Relaxed structures: P63/mmc K3Bi(0001) on F-43m InP(110)

4 cells of K3Bi(0001) on 5 of InP(110), with [11-20] along [001]; the film is strained by −2.0% and −4.0% in the plane and +1.1% along its normal. The learned potential PET-MAD placed the film on the substrate, for up to three pairs of terminations. DFT then relaxed up to 6 Å on each side of the interface, with the rest of the substrate held and the rest of the film rigid, and the same atoms of each slab alone.

The interface (20 Bi, 55 In, 60 K and 55 P atoms), relaxed in r2SCAN+rVV10:
190
Lattice="0 5.886 0 -20.8102 0 0 0 0 64" pbc="T T F"
P -18.731 4.235 7.217
P -14.569 4.235 7.217
P -10.407 4.235 7.217
P -6.245 4.235 7.217
P -2.083 4.235 7.217
In -16.651 5.468 7.878
In -12.489 5.468 7.878
In -8.327 5.468 7.878
In -4.165 5.468 7.878
In -0.003 5.468 7.878
In -18.727 2.93 9.437
In -14.565 2.93 9.437
In -10.403 2.93 9.437
In -6.24 2.93 9.437
In -2.079 2.93 9.437
P -16.646 1.466 9.537
P -12.484 1.466 9.537
P -8.322 1.466 9.537
P -4.16 1.466 9.537
P 0.002 1.466 9.537
P -18.728 4.383 11.571
P -14.566 4.383 11.571
P -10.404 4.383 11.571
P -6.242 4.383 11.571
P -2.08 4.383 11.571
In -16.646 5.865 11.631
In -12.484 5.865 11.631
In -8.322 5.865 11.631
In -4.16 5.865 11.631
In 0.002 5.865 11.631
P -16.648 1.472 13.677
P -12.486 1.472 13.677
P -8.324 1.472 13.677
P -4.162 1.472 13.677
P 0 1.472 13.677
In -18.729 2.943 13.677
In -14.567 2.943 13.677
In -10.405 2.943 13.677
In -6.243 2.943 13.677
In -2.081 2.943 13.677
In -16.648 0 15.758
In -12.486 0 15.758
In -8.324 0 15.758
In -4.162 0 15.758
In 0 0 15.758
P -18.729 4.415 15.758
P -14.567 4.415 15.758
P -10.405 4.415 15.758
P -6.243 4.415 15.758
P -2.081 4.415 15.758
P -16.648 1.472 17.839
P -12.486 1.472 17.839
P -8.324 1.472 17.839
P -4.162 1.472 17.839
P 0 1.472 17.839
In -18.729 2.943 17.839
In -14.567 2.943 17.839
In -10.405 2.943 17.839
In -6.243 2.943 17.839
In -2.081 2.943 17.839
In -16.648 0 19.92
In -12.486 0 19.92
In -8.324 0 19.92
In -4.162 0 19.92
In 0 0 19.92
P -18.729 4.415 19.92
P -14.567 4.415 19.92
P -10.405 4.415 19.92
P -6.243 4.415 19.92
P -2.081 4.415 19.92
P -16.648 1.472 22.001
P -12.486 1.472 22.001
P -8.324 1.472 22.001
P -4.162 1.472 22.001
P 0 1.472 22.001
In -18.729 2.943 22.001
In -14.567 2.943 22.001
In -10.405 2.943 22.001
In -6.243 2.943 22.001
In -2.081 2.943 22.001
In -12.484 5.851 24.033
In -8.292 0.018 24.087
In -0.02 0.009 24.08
P -18.742 4.414 24.096
P -14.579 4.404 24.098
P -10.383 4.417 24.086
P -6.235 4.397 24.118
P -2.104 4.418 24.072
In -16.663 5.877 24.052
In -4.18 0.04 24.168
P -16.664 1.504 26.13
P -12.497 1.506 26.08
P -8.289 1.536 26.185
P -0.017 1.547 26.151
In -18.734 3.006 26.239
In -14.579 2.96 26.216
In -10.412 2.964 26.192
In -2.205 2.951 26.174
In -6.124 3.011 26.295
P -4.187 1.384 26.371
In -8.3 5.448 27.757
In -0.057 5.504 27.765
In -16.618 5.555 27.826
In -12.541 5.607 27.808
P -2.167 4.357 28.243
P -14.569 4.252 28.426
P -10.46 4.306 28.39
P -18.723 4.326 28.487
P -6.229 4.319 28.488
In -4.144 0.115 28.753
K -8.497 2.215 30.058
K -18.891 1.497 30.514
K -12.496 3.892 30.97
K -1.813 3.924 31.107
K -16.288 4.161 31.546
Bi -3.928 1.044 31.669
K -5.954 4.109 31.656
Bi -14.481 1.165 32.574
Bi -9.26 4.136 32.9
Bi -19.669 4.193 32.917
K -11.048 1.151 33.175
K -0.601 1.203 33.366
K -7.472 1.167 34.169
K -17.722 1.225 34.334
K -2.675 4.208 34.411
K -13.183 4.147 34.496
K -14.611 1.219 36.353
K -4.206 1.219 36.353
K -19.814 4.162 36.353
K -9.409 4.162 36.353
Bi -18.089 1.22 38.187
K -11.143 1.219 38.185
Bi -7.684 1.22 38.187
K -0.738 1.219 38.185
K -16.346 4.162 38.185
Bi -12.886 4.163 38.187
K -5.94 4.162 38.185
Bi -2.481 4.163 38.187
K -14.612 1.219 40.019
K -4.207 1.219 40.019
K -19.814 4.162 40.019
K -9.409 4.162 40.019
K -18.077 1.218 41.84
K -7.672 1.218 41.84
K -12.875 4.161 41.84
K -2.47 4.161 41.84
Bi -14.6 1.217 43.672
K -11.141 1.218 43.672
Bi -4.194 1.217 43.672
K -0.736 1.218 43.672
Bi -19.802 4.16 43.672
K -16.344 4.161 43.672
Bi -9.397 4.16 43.672
K -5.939 4.161 43.672
K -18.077 1.218 45.505
K -7.672 1.218 45.505
K -12.875 4.161 45.505
K -2.47 4.161 45.505
K -14.611 1.219 47.326
K -4.206 1.219 47.326
K -19.814 4.162 47.326
K -9.409 4.162 47.326
Bi -18.089 1.22 49.16
K -11.143 1.219 49.158
Bi -7.684 1.22 49.16
K -0.738 1.219 49.158
K -16.346 4.162 49.158
Bi -12.886 4.163 49.16
K -5.94 4.162 49.158
Bi -2.481 4.163 49.16
K -14.612 1.219 50.992
K -4.207 1.219 50.992
K -19.814 4.162 50.992
K -9.409 4.162 50.992
K -18.072 1.215 52.832
K -7.666 1.215 52.832
K -12.869 4.158 52.832
K -2.464 4.158 52.832
K -11.127 1.218 54.643
K -0.721 1.218 54.643
K -16.329 4.161 54.643
K -5.924 4.161 54.643
Bi -14.579 1.213 54.709
Bi -4.174 1.213 54.709
Bi -19.781 4.156 54.709
Bi -9.376 4.156 54.709
K -18.078 1.217 56.533
K -7.673 1.217 56.533
K -12.875 4.16 56.533
K -2.47 4.16 56.533

The strained slab of P63/mmc K3Bi(0001) alone (20 Bi and 60 K atoms), relaxed in r2SCAN+rVV10:
80
Lattice="0 5.886 0 -20.8102 0 0 0 0 40.32" pbc="T T F"
K -18.058 1.443 7.298
K -7.709 1.441 7.305
K -12.841 4.381 7.303
K -2.445 4.376 7.287
Bi -14.56 1.441 9.147
Bi -4.154 1.439 9.131
Bi -19.761 4.38 9.134
Bi -9.362 4.388 9.146
K -0.7 1.438 9.208
K -16.307 4.386 9.226
K -5.908 4.382 9.184
K -11.116 1.443 9.304
K -18.057 1.437 11.007
K -7.61 1.435 11.01
K -12.862 4.383 11.014
K -2.446 4.388 10.998
K -14.596 1.444 12.853
K -4.191 1.444 12.853
K -19.799 4.387 12.853
K -9.394 4.387 12.853
Bi -18.073 1.446 14.687
K -11.128 1.445 14.685
Bi -7.668 1.446 14.687
K -0.723 1.445 14.685
K -16.33 4.388 14.685
Bi -12.871 4.389 14.687
K -5.925 4.388 14.685
Bi -2.466 4.389 14.687
K -14.596 1.444 16.518
K -4.191 1.444 16.518
K -19.799 4.387 16.518
K -9.394 4.387 16.518
K -18.062 1.443 18.339
K -7.657 1.443 18.339
K -12.86 4.386 18.339
K -2.454 4.386 18.339
Bi -14.584 1.442 20.172
K -11.126 1.443 20.172
Bi -4.179 1.442 20.172
K -0.721 1.443 20.172
Bi -19.787 4.385 20.172
K -16.329 4.386 20.172
Bi -9.382 4.385 20.172
K -5.924 4.386 20.172
K -18.062 1.444 22.005
K -7.657 1.444 22.005
K -12.859 4.387 22.005
K -2.454 4.387 22.005
K -14.596 1.444 23.826
K -4.191 1.444 23.826
K -19.799 4.387 23.826
K -9.394 4.387 23.826
Bi -18.073 1.446 25.66
K -11.128 1.445 25.658
Bi -7.668 1.446 25.66
K -0.723 1.445 25.658
K -16.33 4.388 25.658
Bi -12.871 4.389 25.66
K -5.925 4.388 25.658
Bi -2.466 4.389 25.66
K -14.596 1.444 27.491
K -4.191 1.444 27.491
K -19.799 4.387 27.491
K -9.394 4.387 27.491
K -18.056 1.441 29.332
K -7.651 1.441 29.332
K -12.854 4.384 29.332
K -2.449 4.384 29.332
K -11.111 1.444 31.143
K -0.706 1.444 31.143
K -16.314 4.387 31.143
K -5.909 4.387 31.143
Bi -14.563 1.438 31.208
Bi -4.158 1.438 31.208
Bi -19.766 4.381 31.208
Bi -9.361 4.381 31.208
K -18.063 1.442 33.033
K -7.658 1.442 33.033
K -12.86 4.385 33.033
K -2.455 4.385 33.033
